Relaxed structures: ZnSe/Hg0.625Cd0.3125Mg0.0625S on ZnSe(001)

Each layer is strained to the substrate's lattice, and an alloy is one quasirandom cell.

Bulk Hg0.625Cd0.3125Mg0.0625S, strained in its (001) plane (Hg0.625Cd0.3125Mg0.0625S), relaxed in r2SCAN+rVV10:
{"group": "Pm", "cell": {"a": 7.986, "b": 7.986, "c": 12.447, "beta": 90.0}, "sites": [["Cd", "1a", 0.2497, 0, 0.8108], ["Cd", "1a", 0.749, 0, 0.312], ["Cd", "1b", 0.7509, 0.5, 0.8143], ["Cd", "2c", 0.502, 0.2494, 0.0613], ["Hg", "1a", 0.2508, 0, 0.3104], ["Hg", "1b", 0.2502, 0.5, 0.312], ["Hg", "1b", 0.2511, 0.5, 0.8134], ["Hg", "1b", 0.7491, 0.5, 0.313], ["Hg", "2c", 0.501, 0.2469, 0.5647], ["Hg", "2c", 0.9969, 0.2492, 0.0595], ["Hg", "2c", 0.9998, 0.2472, 0.5645], ["Mg", "1a", 0.7501, 0, 0.8141], ["S", "1a", 0.5027, 0, 0.1855], ["S", "1a", 0.5079, 0, 0.6946], ["S", "1a", 0.992, 0, 0.6945], ["S", "1a", 0.9976, 0, 0.1875], ["S", "1b", 0.5004, 0.5, 0.1842], ["S", "1b", 0.5025, 0.5, 0.6884], ["S", "1b", 0.9991, 0.5, 0.1857], ["S", "1b", 0.9992, 0.5, 0.6888], ["S", "2c", 0.2506, 0.249, 0.4386], ["S", "2c", 0.2517, 0.2475, 0.9376], ["S", "2c", 0.7469, 0.243, 0.932], ["S", "2c", 0.7501, 0.2479, 0.4371]]}

A superlattice of the two layers (8 Cd, 15 Hg, 1 Mg, 24 S, 24 Se and 24 Zn atoms), relaxed in r2SCAN:
96
Lattice="7.9861 0 0 0 7.9861 0 0 0 35.5822" pbc="T T T"
Zn 0.001 0.001 0.697
Zn 3.992 0.001 0.697
Zn 0.002 3.991 0.702
Zn 3.991 3.991 0.702
Se 1.997 0 2.106
Se 5.99 0.001 2.107
Se 1.997 3.994 2.11
Se 5.99 3.992 2.11
Zn 1.997 1.996 3.514
Zn 5.99 1.996 3.516
Zn 1.997 5.991 3.515
Zn 5.99 5.991 3.514
Se 0 1.996 4.926
Se 3.993 1.996 4.926
Se 0 5.99 4.926
Se 3.993 5.99 4.926
Zn 0 0 6.335
Zn 3.993 0 6.335
Zn 0 3.993 6.334
Zn 3.993 3.993 6.334
Se 1.997 3.993 7.745
Se 5.99 3.993 7.745
Se 1.997 7.985 7.745
Se 5.99 7.985 7.745
Zn 1.997 1.995 9.152
Zn 5.99 1.995 9.153
Zn 1.997 5.989 9.153
Zn 5.99 5.989 9.154
Se 0 1.993 10.562
Se 3.993 1.993 10.562
Se 0 5.99 10.563
Se 3.993 5.99 10.563
Zn 0 3.991 11.966
Zn 3.993 3.991 11.966
Zn 0 7.985 11.974
Zn 3.993 7.985 11.974
Se 1.997 0 13.384
Se 1.997 3.989 13.375
Se 5.99 3.989 13.375
Se 5.99 7.985 13.383
Zn 1.997 1.996 14.793
Zn 5.99 1.996 14.792
Zn 1.997 5.985 14.783
Zn 5.99 5.985 14.784
Se -0.001 2.015 16.186
Se 3.994 2.015 16.186
Se 0 5.962 16.179
Se 3.993 5.962 16.179
Cd -0.001 3.99 17.913
Cd 3.993 3.99 17.913
Hg -0.001 7.976 17.878
Hg 3.994 7.976 17.878
S 1.996 3.99 19.447
S 5.989 4.012 19.447
S 1.997 0.006 19.464
S 5.99 7.976 19.466
Hg 1.997 1.999 21.042
Hg 5.99 2.002 21.008
Hg 1.996 5.989 21.034
Cd 5.989 5.988 21.017
S 4.006 2.004 22.608
S 7.973 2.004 22.608
S 4.012 5.993 22.577
S 7.967 5.993 22.577
Hg 4.018 4.007 24.17
Hg 7.961 4.007 24.17
Hg 4.015 7.984 24.166
Hg 7.964 7.984 24.166
S 1.996 4.016 25.708
S 1.996 7.982 25.712
S 5.99 4.061 25.786
S 5.99 7.924 25.783
Cd 5.989 1.997 27.229
Hg 1.996 2.008 27.262
Cd 1.997 6 27.273
Mg 5.99 5.995 27.259
S 4.055 5.967 28.73
S 7.924 5.967 28.73
S 4.014 2.011 28.807
S 7.965 2.011 28.807
Cd 4.002 4.013 30.34
Cd 7.977 4.013 30.34
Hg 4.002 7.96 30.319
Hg 7.977 7.96 30.319
S 1.996 4.002 31.864
S 5.989 4.016 31.893
S 1.997 7.972 31.884
S 5.99 7.963 31.918
Hg 1.997 1.998 33.446
Hg 5.99 2.001 33.444
Hg 1.997 5.981 33.475
Cd 5.99 5.98 33.471
S 0.002 1.999 35.039
S 3.991 1.999 35.039
S 4.006 5.987 35.04
S 7.973 5.987 35.04
